Relaxed structures from a DFT study of WF6 adsorbed on bare NiSi(010), in the setting Pnma, whose b is the shortest axis

They can include metastable forms and reference structures, such as a clean host or a free molecule. Learned potentials proposed many of the starting structures, and made any amorphous part.

A slab (F6Ni40Si40W), relaxed in r2SCAN+rVV10 with the first 32 atoms held:
87
Lattice="10.1792 0 0 0 11.0949 0 0 0 28" pbc="T T F"
Si 4.181 0.468 5
Si 9.271 0.468 5
Si 1.636 2.305 5
Si 6.726 2.305 5
Ni 5.048 3.819 5
Ni 10.138 3.819 5
Ni 2.503 4.502 5
Ni 7.593 4.502 5
Si 4.181 6.016 5
Si 9.271 6.016 5
Si 1.636 7.853 5
Si 6.726 7.853 5
Ni 5.048 9.367 5
Ni 10.138 9.367 5
Ni 2.503 10.049 5
Ni 7.593 10.049 5
Ni 2.586 1.046 6.674
Ni 7.676 1.046 6.674
Ni 0.041 1.728 6.674
Ni 5.131 1.728 6.674
Si 3.453 3.242 6.674
Si 8.543 3.242 6.674
Si 0.908 5.079 6.674
Si 5.998 5.079 6.674
Ni 2.586 6.593 6.674
Ni 7.676 6.593 6.674
Ni 0.041 7.276 6.674
Ni 5.131 7.276 6.674
Si 3.453 8.79 6.674
Si 8.543 8.79 6.674
Si 0.908 10.627 6.674
Si 5.998 10.627 6.674
Si 4.169 5.839 8.193
Si 9.272 5.832 8.184
Si 1.635 8.031 8.187
Si 6.721 8.024 8.186
Si 4.167 0.576 8.42
Si 9.253 0.56 8.398
Si 1.636 2.207 8.408
Si 6.723 2.203 8.436
Ni 5.029 3.718 8.377
Ni 10.127 3.717 8.353
Ni 2.458 4.391 8.383
Ni 7.567 4.392 8.372
Ni 5.012 9.475 8.362
Ni 10.104 9.472 8.378
Ni 7.574 10.148 8.379
Ni 2.484 10.153 8.376
Ni 2.563 6.611 9.605
Ni 7.674 6.607 9.604
Ni 0.037 7.244 9.602
Ni 5.121 7.261 9.609
Si 5.965 5.167 9.9
Si 3.412 8.701 9.913
Si 8.512 8.693 9.902
Si 0.843 5.136 9.953
Ni 0.038 1.669 10.148
Ni 2.545 1.096 10.228
Ni 5.085 1.689 10.239
Si 3.443 3.31 10.19
Si 8.675 3.344 10.2
Si 0.936 10.568 10.188
Si 6.057 10.576 10.168
Ni 7.664 1.115 10.271
Ni 2.46 4.967 11.493
Ni 7.567 4.954 11.481
Ni 5.033 8.937 11.479
Ni 10.094 8.935 11.481
Si 4.131 0.001 11.583
Si 6.69 2.784 11.56
Ni 4.972 4.184 11.582
Si 4.265 6.416 11.567
Si 9.348 6.47 11.589
Si 1.718 7.447 11.578
Si 6.823 7.457 11.574
Ni 2.427 9.675 11.61
Ni 7.54 9.689 11.593
Si 9.236 0.072 11.654
Ni 10.097 4.243 11.748
Si 1.627 2.681 11.774
F 9.621 0.786 13.13
F 2.697 2.43 13.243
F 9.593 3.416 13.672
W 0.813 2.206 14.212
F 1.606 0.576 14.47
F 1.615 3.506 15.212
F 9.65 1.703 15.407

A slab (F6Ni40Si40W), relaxed in r2SCAN+rVV10 with the first 32 atoms held:
87
Lattice="10.1792 0 0 0 11.0949 0 0 0 28" pbc="T T F"
Si 4.181 0.468 5
Si 9.271 0.468 5
Si 1.636 2.305 5
Si 6.726 2.305 5
Ni 5.048 3.819 5
Ni 10.138 3.819 5
Ni 2.503 4.502 5
Ni 7.593 4.502 5
Si 4.181 6.016 5
Si 9.271 6.016 5
Si 1.636 7.853 5
Si 6.726 7.853 5
Ni 5.048 9.367 5
Ni 10.138 9.367 5
Ni 2.503 10.049 5
Ni 7.593 10.049 5
Ni 2.586 1.046 6.674
Ni 7.676 1.046 6.674
Ni 0.041 1.728 6.674
Ni 5.131 1.728 6.674
Si 3.453 3.242 6.674
Si 8.543 3.242 6.674
Si 0.908 5.079 6.674
Si 5.998 5.079 6.674
Ni 2.586 6.593 6.674
Ni 7.676 6.593 6.674
Ni 0.041 7.276 6.674
Ni 5.131 7.276 6.674
Si 3.453 8.79 6.674
Si 8.543 8.79 6.674
Si 0.908 10.627 6.674
Si 5.998 10.627 6.674
Si 4.176 5.825 8.184
Si 9.263 5.847 8.188
Si 1.628 8.034 8.179
Si 6.725 8.031 8.192
Si 4.164 0.567 8.406
Si 9.263 0.581 8.434
Si 1.624 2.186 8.436
Si 6.719 2.205 8.416
Ni 5.028 3.712 8.374
Ni 10.122 3.717 8.376
Ni 2.469 4.376 8.393
Ni 7.555 4.4 8.356
Ni 5.015 9.478 8.383
Ni 10.1 9.477 8.352
Ni 2.481 10.156 8.386
Ni 7.576 10.153 8.371
Ni 2.578 6.612 9.589
Ni 7.665 6.613 9.616
Ni 5.124 7.245 9.593
Ni 0.032 7.269 9.607
Si 0.865 5.181 9.893
Si 5.959 5.156 9.92
Si 3.414 8.691 9.901
Si 8.51 8.717 9.914
Ni 7.643 1.102 10.241
Ni 5.099 1.679 10.193
Si 3.486 3.298 10.213
Si 8.599 3.319 10.164
Si 0.948 10.554 10.176
Si 6.045 10.556 10.192
Ni 2.559 1.099 10.279
Ni 0.011 1.669 10.284
Ni 2.445 4.948 11.473
Ni 7.571 4.953 11.497
Ni 5.006 8.899 11.474
Ni 10.113 8.921 11.508
Si 4.161 0.012 11.637
Si 9.225 0.009 11.642
Si 6.682 2.789 11.575
Ni 4.969 4.211 11.638
Ni 10.055 4.235 11.599
Si 4.246 6.438 11.566
Si 9.352 6.461 11.588
Si 1.728 7.434 11.577
Si 6.809 7.442 11.583
Ni 2.441 9.667 11.607
Ni 7.526 9.668 11.623
Si 1.55 2.749 11.671
F 4.669 0.549 13.207
F 1.721 2.194 13.295
F 4.123 3.022 14.001
F 2.401 10.981 14.445
W 3.296 1.479 14.572
F 4.629 0.938 15.744
F 2.185 2.282 15.825

A slab (F6Ni40Si40W), relaxed in r2SCAN+rVV10 with the first 32 atoms held:
87
Lattice="10.1792 0 0 0 11.0949 0 0 0 28" pbc="T T F"
Si 4.181 0.468 5
Si 9.271 0.468 5
Si 1.636 2.305 5
Si 6.726 2.305 5
Ni 5.048 3.819 5
Ni 10.138 3.819 5
Ni 2.503 4.502 5
Ni 7.593 4.502 5
Si 4.181 6.016 5
Si 9.271 6.016 5
Si 1.636 7.853 5
Si 6.726 7.853 5
Ni 5.048 9.367 5
Ni 10.138 9.367 5
Ni 2.503 10.049 5
Ni 7.593 10.049 5
Ni 2.586 1.046 6.674
Ni 7.676 1.046 6.674
Ni 0.041 1.728 6.674
Ni 5.131 1.728 6.674
Si 3.453 3.242 6.674
Si 8.543 3.242 6.674
Si 0.908 5.079 6.674
Si 5.998 5.079 6.674
Ni 2.586 6.593 6.674
Ni 7.676 6.593 6.674
Ni 0.041 7.276 6.674
Ni 5.131 7.276 6.674
Si 3.453 8.79 6.674
Si 8.543 8.79 6.674
Si 0.908 10.627 6.674
Si 5.998 10.627 6.674
Si 4.174 5.846 8.187
Si 9.266 5.825 8.184
Si 1.636 8.031 8.192
Si 6.717 8.034 8.178
Si 4.173 0.581 8.434
Si 9.254 0.567 8.406
Si 1.629 2.204 8.416
Si 6.714 2.186 8.436
Ni 5.033 3.717 8.376
Ni 10.117 3.711 8.374
Ni 2.465 4.4 8.356
Ni 7.559 4.375 8.393
Ni 5.01 9.477 8.352
Ni 10.104 9.478 8.382
Ni 2.486 10.153 8.371
Ni 7.571 10.156 8.386
Ni 2.575 6.613 9.616
Ni 7.667 6.612 9.588
Ni 0.034 7.244 9.592
Ni 5.121 7.269 9.606
Si 0.868 5.156 9.921
Si 5.954 5.181 9.893
Si 3.421 8.716 9.913
Si 8.504 8.691 9.901
Ni 2.553 1.101 10.241
Ni 0.009 1.678 10.193
Si 3.51 3.319 10.164
Si 8.576 3.298 10.212
Si 0.955 10.556 10.192
Si 6.037 10.555 10.175
Ni 7.649 1.099 10.28
Ni 5.101 1.668 10.284
Ni 7.534 4.948 11.473
Ni 2.482 4.953 11.496
Ni 5.024 8.921 11.507
Ni 10.095 8.897 11.474
Si 4.135 0.008 11.642
Si 9.252 0.012 11.64
Si 1.593 2.79 11.572
Ni 4.965 4.236 11.599
Ni 10.058 4.21 11.64
Si 9.335 6.438 11.566
Si 4.263 6.462 11.588
Si 1.72 7.442 11.582
Si 6.819 7.434 11.577
Ni 2.436 9.668 11.623
Ni 7.53 9.668 11.605
Si 6.639 2.749 11.671
F 9.773 0.543 13.207
F 6.811 2.189 13.292
F 9.22 3.027 13.96
F 7.51 10.987 14.466
W 8.401 1.489 14.559
F 9.751 0.973 15.723
F 7.298 2.313 15.806

A slab (F6Ni40Si40W), relaxed in r2SCAN+rVV10 with the first 32 atoms held:
87
Lattice="10.1792 0 0 0 11.0949 0 0 0 28" pbc="T T F"
Si 4.181 0.468 5
Si 9.271 0.468 5
Si 1.636 2.305 5
Si 6.726 2.305 5
Ni 5.048 3.819 5
Ni 10.138 3.819 5
Ni 2.503 4.502 5
Ni 7.593 4.502 5
Si 4.181 6.016 5
Si 9.271 6.016 5
Si 1.636 7.853 5
Si 6.726 7.853 5
Ni 5.048 9.367 5
Ni 10.138 9.367 5
Ni 2.503 10.049 5
Ni 7.593 10.049 5
Ni 2.586 1.046 6.674
Ni 7.676 1.046 6.674
Ni 0.041 1.728 6.674
Ni 5.131 1.728 6.674
Si 3.453 3.242 6.674
Si 8.543 3.242 6.674
Si 0.908 5.079 6.674
Si 5.998 5.079 6.674
Ni 2.586 6.593 6.674
Ni 7.676 6.593 6.674
Ni 0.041 7.276 6.674
Ni 5.131 7.276 6.674
Si 3.453 8.79 6.674
Si 8.543 8.79 6.674
Si 0.908 10.627 6.674
Si 5.998 10.627 6.674
Si 4.169 5.846 8.195
Si 9.276 5.843 8.188
Si 1.642 8.014 8.201
Si 6.713 8.026 8.194
Ni 10.129 3.723 8.346
Si 4.157 0.561 8.399
Si 9.257 0.551 8.395
Si 1.647 2.209 8.417
Si 6.727 2.215 8.416
Ni 5.03 3.728 8.373
Ni 2.47 4.397 8.378
Ni 7.564 4.404 8.362
Ni 5.003 9.479 8.39
Ni 10.111 9.466 8.378
Ni 2.486 10.138 8.362
Ni 7.571 10.148 8.379
Ni 7.673 6.607 9.609
Ni 0.045 7.247 9.618
Ni 5.109 7.261 9.614
Ni 2.575 6.606 9.657
Si 0.874 5.139 9.926
Si 5.962 5.173 9.906
Si 8.514 8.696 9.9
Si 3.389 8.722 9.955
Ni 0.036 1.681 10.132
Ni 2.59 1.081 10.236
Ni 5.106 1.703 10.152
Si 3.427 3.272 10.204
Si 8.649 3.324 10.167
Si 0.964 10.576 10.179
Si 6.033 10.594 10.177
Ni 7.658 1.111 10.254
Si 6.689 2.781 11.541
Ni 2.45 4.88 11.521
Ni 7.58 4.939 11.478
Ni 5.032 8.957 11.459
Ni 10.101 8.968 11.461
Si 9.252 0.102 11.639
Ni 4.967 4.17 11.573
Ni 10.086 4.195 11.644
Si 4.241 6.396 11.563
Si 9.378 6.424 11.592
Si 1.714 7.485 11.605
Si 6.818 7.479 11.561
Ni 7.549 9.717 11.579
Si 4.186 0.088 11.692
Ni 2.438 9.729 11.674
Si 1.529 2.6 11.761
F 4.591 0.702 13.122
F 9.679 0.857 13.09
F 2.005 11.05 13.586
W 1.353 1.684 14.124
F 2.94 2.302 14.72
F 0.398 3.141 14.785
F 0.34 0.647 15.3

A slab (F6Ni40Si40W), relaxed in r2SCAN+rVV10 with the first 32 atoms held:
87
Lattice="10.1792 0 0 0 11.0949 0 0 0 28" pbc="T T F"
Si 4.181 0.468 5
Si 9.271 0.468 5
Si 1.636 2.305 5
Si 6.726 2.305 5
Ni 5.048 3.819 5
Ni 10.138 3.819 5
Ni 2.503 4.502 5
Ni 7.593 4.502 5
Si 4.181 6.016 5
Si 9.271 6.016 5
Si 1.636 7.853 5
Si 6.726 7.853 5
Ni 5.048 9.367 5
Ni 10.138 9.367 5
Ni 2.503 10.049 5
Ni 7.593 10.049 5
Ni 2.586 1.046 6.674
Ni 7.676 1.046 6.674
Ni 0.041 1.728 6.674
Ni 5.131 1.728 6.674
Si 3.453 3.242 6.674
Si 8.543 3.242 6.674
Si 0.908 5.079 6.674
Si 5.998 5.079 6.674
Ni 2.586 6.593 6.674
Ni 7.676 6.593 6.674
Ni 0.041 7.276 6.674
Ni 5.131 7.276 6.674
Si 3.453 8.79 6.674
Si 8.543 8.79 6.674
Si 0.908 10.627 6.674
Si 5.998 10.627 6.674
Si 4.169 5.819 8.174
Si 9.26 5.822 8.169
Si 6.716 8.049 8.178
Si 1.627 8.054 8.17
Si 4.169 0.564 8.402
Si 1.616 2.184 8.433
Si 6.735 2.189 8.429
Ni 5.041 3.709 8.358
Ni 10.118 3.704 8.372
Ni 2.46 4.377 8.39
Ni 7.56 4.384 8.362
Ni 5.002 9.488 8.388
Ni 10.095 9.492 8.361
Ni 2.479 10.163 8.371
Ni 7.575 10.169 8.38
Si 9.271 0.609 8.478
Ni 2.563 6.622 9.564
Ni 7.663 6.612 9.576
Ni 0.024 7.251 9.553
Ni 5.107 7.256 9.567
Si 0.845 5.165 9.908
Si 5.956 5.172 9.893
Si 3.392 8.712 9.92
Si 8.498 8.704 9.885
Ni 2.588 1.093 10.227
Ni 5.121 1.676 10.174
Si 3.534 3.304 10.172
Si 8.616 3.323 10.181
Si 0.923 10.565 10.171
Si 6.03 10.572 10.209
Ni 7.656 1.101 10.283
Ni 0.032 1.667 10.428
Ni 2.482 4.961 11.433
Ni 7.565 4.965 11.47
Si 9.348 6.465 11.549
Ni 5.005 8.918 11.458
Ni 10.08 8.872 11.459
Si 1.675 2.774 11.637
Si 6.676 2.786 11.578
Ni 4.986 4.23 11.618
Si 4.254 6.455 11.555
Si 1.721 7.435 11.551
Si 6.775 7.404 11.559
Ni 7.505 9.623 11.61
Ni 2.401 9.692 11.62
Si 4.134 0.062 11.708
Ni 10.082 4.226 11.653
Si 9.211 11.078 11.73
F 4.444 0.666 13.161
F 1.88 2.333 13.279
F 1.291 11.028 13.355
W 10.173 1.305 13.643
F 9.653 3.122 13.584
F 8.503 0.97 14.378
F 0.61 1.001 15.38

A slab (F6Ni40Si40W), relaxed in r2SCAN+rVV10 with the first 32 atoms held:
87
Lattice="10.1792 0 0 0 11.0949 0 0 0 28" pbc="T T F"
Si 4.181 0.468 5
Si 9.271 0.468 5
Si 1.636 2.305 5
Si 6.726 2.305 5
Ni 5.048 3.819 5
Ni 10.138 3.819 5
Ni 2.503 4.502 5
Ni 7.593 4.502 5
Si 4.181 6.016 5
Si 9.271 6.016 5
Si 1.636 7.853 5
Si 6.726 7.853 5
Ni 5.048 9.367 5
Ni 10.138 9.367 5
Ni 2.503 10.049 5
Ni 7.593 10.049 5
Ni 2.586 1.046 6.674
Ni 7.676 1.046 6.674
Ni 0.041 1.728 6.674
Ni 5.131 1.728 6.674
Si 3.453 3.242 6.674
Si 8.543 3.242 6.674
Si 0.908 5.079 6.674
Si 5.998 5.079 6.674
Ni 2.586 6.593 6.674
Ni 7.676 6.593 6.674
Ni 0.041 7.276 6.674
Ni 5.131 7.276 6.674
Si 3.453 8.79 6.674
Si 8.543 8.79 6.674
Si 0.908 10.627 6.674
Si 5.998 10.627 6.674
Si 4.174 5.828 8.18
Si 9.268 5.835 8.182
Si 1.619 8.044 8.18
Si 6.728 8.044 8.177
Ni 7.581 10.157 8.344
Si 4.187 0.57 8.427
Si 9.273 0.579 8.429
Si 1.618 2.204 8.405
Si 6.71 2.205 8.406
Ni 5.026 3.709 8.387
Ni 10.119 3.716 8.374
Ni 2.464 4.381 8.386
Ni 7.56 4.387 8.382
Ni 5.019 9.478 8.37
Ni 10.09 9.487 8.381
Ni 2.486 10.153 8.373
Ni 2.571 6.614 9.573
Ni 7.671 6.626 9.58
Ni 0.014 7.269 9.6
Ni 5.128 7.26 9.582
Si 0.861 5.177 9.906
Si 5.967 5.176 9.893
Si 3.416 8.693 9.893
Si 8.477 8.74 9.944
Ni 2.562 1.071 10.171
Ni 7.668 1.098 10.17
Si 3.475 3.265 10.196
Si 8.586 3.284 10.194
Si 6.141 10.511 10.199
Si 0.898 10.582 10.199
Ni 0.041 1.688 10.257
Ni 5.118 1.655 10.28
Ni 2.472 4.936 11.447
Ni 7.561 4.935 11.454
Si 1.711 7.435 11.548
Ni 5.021 8.895 11.474
Ni 10.103 8.929 11.497
Si 4.146 11.061 11.53
Ni 4.984 4.186 11.575
Ni 10.079 4.189 11.6
Si 4.254 6.419 11.551
Si 9.359 6.423 11.578
Si 6.801 7.384 11.566
Ni 2.424 9.67 11.577
Si 9.225 0.097 11.749
Si 1.606 2.701 11.714
Si 6.683 2.714 11.657
Ni 7.539 9.602 11.727
F 1.964 2.087 13.156
F 7.01 2.067 13.209
F 7.462 10.485 13.626
F 9.445 2.535 13.867
W 8.645 0.895 14.079
F 10.061 0.228 15.033
F 7.394 0.829 15.475

A slab (F6Ni40Si40W), relaxed in rev-vdW-DF2 with the first 32 atoms held:
87
Lattice="10.2708 0 0 0 11.1947 0 0 0 28.252" pbc="T T F"
Si 4.219 0.472 5.045
Si 9.354 0.472 5.045
Si 1.651 2.326 5.045
Si 6.787 2.326 5.045
Ni 5.093 3.853 5.045
Ni 10.229 3.853 5.045
Ni 2.526 4.543 5.045
Ni 7.661 4.543 5.045
Si 4.219 6.07 5.045
Si 9.354 6.07 5.045
Si 1.651 7.924 5.045
Si 6.787 7.924 5.045
Ni 5.093 9.451 5.045
Ni 10.229 9.451 5.045
Ni 2.526 10.139 5.045
Ni 7.661 10.139 5.045
Ni 2.609 1.055 6.734
Ni 7.745 1.055 6.734
Ni 0.041 1.744 6.734
Ni 5.177 1.744 6.734
Si 3.484 3.271 6.734
Si 8.62 3.271 6.734
Si 0.916 5.125 6.734
Si 6.052 5.125 6.734
Ni 2.609 6.652 6.734
Ni 7.745 6.652 6.734
Ni 0.041 7.341 6.734
Ni 5.177 7.341 6.734
Si 3.484 8.869 6.734
Si 8.62 8.869 6.734
Si 0.916 10.723 6.734
Si 6.052 10.723 6.734
Si 4.198 5.907 8.277
Si 9.344 5.901 8.266
Si 1.64 8.089 8.27
Si 6.77 8.079 8.27
Ni 5.071 3.76 8.443
Ni 10.215 3.759 8.422
Ni 7.635 4.435 8.439
Ni 5.058 9.557 8.43
Ni 10.195 9.557 8.449
Ni 2.504 10.237 8.443
Ni 7.637 10.231 8.449
Si 4.19 0.58 8.492
Si 9.319 0.563 8.465
Si 1.637 2.228 8.479
Si 6.769 2.226 8.507
Ni 2.482 4.432 8.452
Ni 2.587 6.677 9.717
Ni 7.741 6.67 9.718
Ni 0.035 7.305 9.711
Ni 5.166 7.319 9.725
Si 0.869 5.177 10.026
Si 6.032 5.2 9.983
Si 3.457 8.791 9.995
Si 8.598 8.778 9.983
Ni 0.03 1.686 10.219
Si 6.105 10.673 10.245
Ni 2.566 1.105 10.308
Ni 7.728 1.124 10.35
Ni 5.131 1.707 10.315
Si 3.475 3.338 10.273
Si 8.74 3.371 10.274
Si 0.952 10.662 10.269
Ni 2.481 4.99 11.601
Ni 7.636 4.969 11.59
Ni 5.079 9.049 11.588
Ni 10.187 9.031 11.586
Si 4.167 0.036 11.703
Si 9.317 0.085 11.739
Si 6.749 2.776 11.689
Ni 5.025 4.198 11.674
Si 4.314 6.432 11.691
Si 9.439 6.491 11.71
Si 1.745 7.55 11.702
Si 6.89 7.562 11.698
Ni 2.46 9.782 11.702
Ni 7.61 9.797 11.68
Ni 10.196 4.261 11.817
Si 1.631 2.678 11.874
F 9.717 0.799 13.236
F 2.758 2.459 13.37
F 9.741 3.423 13.848
W 0.871 2.187 14.34
F 1.668 0.531 14.543
F 1.706 3.436 15.401
F 9.819 1.649 15.562

A slab (F6Ni40Si40W), relaxed in vdW-DF2 with the first 32 atoms held:
87
Lattice="10.5823 0 0 0 11.5342 0 0 0 29.1088" pbc="T T F"
Si 4.347 0.486 5.198
Si 9.638 0.486 5.198
Si 1.701 2.396 5.198
Si 6.992 2.396 5.198
Ni 5.248 3.97 5.198
Ni 10.54 3.97 5.198
Ni 2.602 4.68 5.198
Ni 7.894 4.68 5.198
Si 4.347 6.254 5.198
Si 9.638 6.254 5.198
Si 1.701 8.164 5.198
Si 6.992 8.164 5.198
Ni 5.248 9.738 5.198
Ni 10.54 9.738 5.198
Ni 2.602 10.447 5.198
Ni 7.894 10.447 5.198
Ni 2.688 1.087 6.938
Ni 7.98 1.087 6.938
Ni 0.043 1.796 6.938
Ni 5.334 1.796 6.938
Si 3.59 3.37 6.938
Si 8.881 3.37 6.938
Si 0.944 5.28 6.938
Si 6.236 5.28 6.938
Ni 2.688 6.854 6.938
Ni 7.98 6.854 6.938
Ni 0.043 7.564 6.938
Ni 5.334 7.564 6.938
Si 3.59 9.138 6.938
Si 8.881 9.138 6.938
Si 0.944 11.048 6.938
Si 6.236 11.048 6.938
Si 4.318 0.481 8.649
Ni 5.258 3.974 8.644
Si 4.315 6.203 8.624
Si 9.599 6.212 8.619
Si 1.668 8.217 8.623
Si 6.953 8.201 8.619
Ni 5.247 9.777 8.648
Si 9.602 0.502 8.681
Si 1.658 2.397 8.654
Si 6.975 2.388 8.675
Ni 10.542 3.98 8.674
Ni 2.605 4.625 8.704
Ni 7.893 4.632 8.652
Ni 10.542 9.8 8.703
Ni 2.61 10.442 8.654
Ni 7.899 10.441 8.67
Si 0.93 5.382 10.345
Ni 2.662 6.915 10.315
Ni 7.935 6.88 10.3
Ni 0.003 7.535 10.306
Ni 5.303 7.503 10.316
Si 8.85 9.05 10.343
Ni 2.673 1.149 10.413
Ni 5.322 1.737 10.4
Si 3.662 3.323 10.427
Si 8.889 3.336 10.413
Si 6.243 5.314 10.36
Si 3.617 9.083 10.36
Si 1.004 11.099 10.434
Si 6.255 11.082 10.4
Ni 7.945 1.155 10.51
Ni 0.004 1.731 10.504
Ni 2.581 4.741 11.817
Ni 10.493 9.698 11.83
Ni 10.486 4.095 11.883
Ni 7.865 4.706 11.909
Ni 5.247 9.696 11.896
Ni 7.827 10.322 11.903
Ni 2.602 10.366 11.921
Si 1.663 2.636 11.978
Ni 5.227 4.056 11.954
Si 1.681 8.239 12.037
Si 4.353 0.298 12.052
Si 9.552 0.265 12.054
Si 6.944 2.569 12.127
Si 4.342 6.203 12.058
Si 9.6 6.23 12.072
Si 6.979 8.169 12.083
F 9.708 0.918 13.741
F 1.898 1.955 13.651
F 1.215 11.231 14.915
F 10.474 3.152 14.969
W 0.57 1.424 15.29
F 1.877 1.942 16.567
F 9.938 0.905 16.656

A slab (F6Ni40Si40W), relaxed in rev-vdW-DF2 with the first 32 atoms held:
87
Lattice="10.2708 0 0 0 11.1947 0 0 0 28.252" pbc="T T F"
Si 4.219 0.472 5.045
Si 9.354 0.472 5.045
Si 1.651 2.326 5.045
Si 6.787 2.326 5.045
Ni 5.093 3.853 5.045
Ni 10.229 3.853 5.045
Ni 2.526 4.543 5.045
Ni 7.661 4.543 5.045
Si 4.219 6.07 5.045
Si 9.354 6.07 5.045
Si 1.651 7.924 5.045
Si 6.787 7.924 5.045
Ni 5.093 9.451 5.045
Ni 10.229 9.451 5.045
Ni 2.526 10.139 5.045
Ni 7.661 10.139 5.045
Ni 2.609 1.055 6.734
Ni 7.745 1.055 6.734
Ni 0.041 1.744 6.734
Ni 5.177 1.744 6.734
Si 3.484 3.271 6.734
Si 8.62 3.271 6.734
Si 0.916 5.125 6.734
Si 6.052 5.125 6.734
Ni 2.609 6.652 6.734
Ni 7.745 6.652 6.734
Ni 0.041 7.341 6.734
Ni 5.177 7.341 6.734
Si 3.484 8.869 6.734
Si 8.62 8.869 6.734
Si 0.916 10.723 6.734
Si 6.052 10.723 6.734
Si 9.332 5.888 8.248
Si 1.633 8.114 8.249
Si 4.199 5.882 8.253
Si 6.765 8.109 8.257
Ni 5.083 3.748 8.426
Ni 10.205 3.744 8.444
Ni 7.626 4.423 8.429
Ni 10.185 9.578 8.43
Ni 2.498 10.249 8.444
Ni 7.639 10.255 8.447
Si 4.189 0.572 8.475
Si 9.337 0.611 8.544
Si 1.615 2.202 8.507
Si 6.78 2.207 8.502
Ni 2.484 4.413 8.461
Ni 5.047 9.575 8.457
Ni 2.591 6.685 9.667
Ni 7.729 6.678 9.68
Ni 0.023 7.314 9.653
Ni 5.154 7.313 9.674
Si 0.873 5.214 9.975
Si 6.023 5.206 9.972
Si 3.439 8.795 9.995
Si 8.587 8.792 9.962
Ni 2.602 1.104 10.317
Ni 5.163 1.692 10.257
Si 3.563 3.335 10.259
Si 8.68 3.348 10.26
Si 0.924 10.661 10.259
Si 6.089 10.667 10.288
Ni 7.724 1.11 10.368
Ni 0.025 1.685 10.484
Ni 2.5 4.997 11.547
Ni 7.635 4.996 11.577
Ni 5.056 9.011 11.565
Ni 10.17 8.96 11.566
Si 1.662 2.791 11.735
Si 6.736 2.784 11.706
Ni 5.039 4.247 11.708
Ni 10.173 4.261 11.712
Si 4.311 6.479 11.68
Si 9.442 6.504 11.672
Si 1.751 7.529 11.671
Si 6.856 7.503 11.684
Ni 7.585 9.73 11.696
Ni 2.433 9.787 11.701
Si 4.168 0.074 11.801
Si 9.296 0.008 11.855
F 4.495 0.676 13.271
F 1.853 2.325 13.401
F 1.311 11.075 13.482
W 0 1.237 13.842
F 9.673 3.021 13.767
F 8.638 0.777 14.623
F 0.684 0.901 15.564

A slab (F6Ni40Si40W), relaxed in vdW-DF2 with the first 32 atoms held:
87
Lattice="10.5823 0 0 0 11.5342 0 0 0 29.1088" pbc="T T F"
Si 4.347 0.486 5.198
Si 9.638 0.486 5.198
Si 1.701 2.396 5.198
Si 6.992 2.396 5.198
Ni 5.248 3.97 5.198
Ni 10.54 3.97 5.198
Ni 2.602 4.68 5.198
Ni 7.894 4.68 5.198
Si 4.347 6.254 5.198
Si 9.638 6.254 5.198
Si 1.701 8.164 5.198
Si 6.992 8.164 5.198
Ni 5.248 9.738 5.198
Ni 10.54 9.738 5.198
Ni 2.602 10.447 5.198
Ni 7.894 10.447 5.198
Ni 2.688 1.087 6.938
Ni 7.98 1.087 6.938
Ni 0.043 1.796 6.938
Ni 5.334 1.796 6.938
Si 3.59 3.37 6.938
Si 8.881 3.37 6.938
Si 0.944 5.28 6.938
Si 6.236 5.28 6.938
Ni 2.688 6.854 6.938
Ni 7.98 6.854 6.938
Ni 0.043 7.564 6.938
Ni 5.334 7.564 6.938
Si 3.59 9.138 6.938
Si 8.881 9.138 6.938
Si 0.944 11.048 6.938
Si 6.236 11.048 6.938
Si 4.307 0.482 8.648
Si 4.322 6.182 8.603
Si 9.599 6.229 8.63
Si 1.646 8.215 8.602
Si 6.96 8.217 8.619
Si 9.617 0.505 8.671
Si 1.669 2.375 8.685
Si 6.975 2.393 8.664
Ni 5.259 3.967 8.653
Ni 10.547 3.976 8.665
Ni 2.603 4.608 8.7
Ni 7.9 4.64 8.651
Ni 5.248 9.795 8.703
Ni 10.534 9.798 8.676
Ni 2.602 10.439 8.662
Ni 7.901 10.45 8.656
Ni 2.654 6.879 10.238
Si 6.25 5.342 10.343
Si 0.915 5.374 10.324
Ni 7.949 6.914 10.32
Ni 5.301 7.506 10.281
Ni 0.003 7.555 10.334
Si 3.57 9.038 10.322
Ni 7.966 1.144 10.449
Ni 5.318 1.729 10.394
Si 3.632 3.297 10.438
Si 8.912 3.333 10.391
Si 8.876 9.106 10.359
Si 0.951 11.088 10.436
Si 6.289 11.096 10.444
Ni 2.675 1.137 10.494
Ni 0.043 1.743 10.506
Ni 2.555 4.729 11.804
Ni 5.201 9.673 11.801
Ni 5.223 4.078 11.903
Ni 10.497 4.086 11.875
Ni 7.889 4.727 11.867
Ni 2.556 10.314 11.879
Si 6.963 2.618 12.03
Si 4.302 6.212 12.028
Si 1.719 8.163 12.036
Si 6.94 8.205 12.021
Ni 10.499 9.698 11.955
Ni 7.892 10.355 11.979
Si 4.296 0.274 12.092
Si 9.604 0.378 12.088
Si 1.648 2.597 12.129
Si 9.638 6.214 12.07
F 4.62 0.958 13.541
F 1.852 1.962 13.618
F 9.933 9.001 14.31
W 9.572 10.927 14.305
F 7.759 10.458 14.734
F 0.794 11.122 14.863
F 9.203 1.049 15.179
